Relaxed surfaces of IrGa2 (Fm-3m)

Miller indices refer to the conventional cell with roughly a = 5.8 Å. A slab's termination, or an adsorbate's site, needn't be the most stable one. Unless it was free, the lattice is the bulk crystal's, which may come from another functional.

A (111) slab (6 Ga and 3 Ir atoms), relaxed in r2SCAN:
9
Lattice="4.1563 0 0 -2.0782 3.5995 0 0 0 22.804" pbc="T T F"
Ga 2.078 1.2 7.358
Ir 0 0 8.056
Ga 0 2.4 8.877
Ga 0 0 10.563
Ir 0 2.4 11.402
Ga 2.078 1.2 12.241
Ga 0 2.4 13.927
Ir 2.078 1.2 14.748
Ga 0 0 15.446

A (111) slab with H added as an adsorbate (18 Ga, 1 H and 9 Ir atoms), relaxed in r2SCAN with the first 15 atoms held:
28
Lattice="0 7.1989 0 -6.2345 3.5995 0 0 0 22.804" pbc="T T F"
Ga -2.078 1.2 6.108
Ga -4.156 4.799 6.108
Ga 0 4.799 6.108
Ir 0 0 6.806
Ir -2.078 3.599 6.806
Ir -4.156 7.199 6.806
Ga -4.156 2.4 7.627
Ga 0 2.4 7.627
Ga -2.078 5.999 7.627
Ga 0 0 9.313
Ga -2.078 3.599 9.313
Ga -4.156 7.199 9.313
Ir -4.156 2.4 10.152
Ir 0 2.4 10.152
Ir -2.078 5.999 10.152
Ga -2.078 1.2 10.978
Ga -4.156 4.799 10.978
Ga 0 4.799 11.108
Ga 0 2.461 12.684
Ga -2.025 5.968 12.684
Ga -4.21 9.568 12.684
Ir -2.078 1.2 13.448
Ir -4.156 4.799 13.448
Ir 0 4.799 13.804
Ga 0 0.045 14.216
Ga -2.117 3.577 14.216
Ga -4.118 7.177 14.216
H 0 4.799 15.432
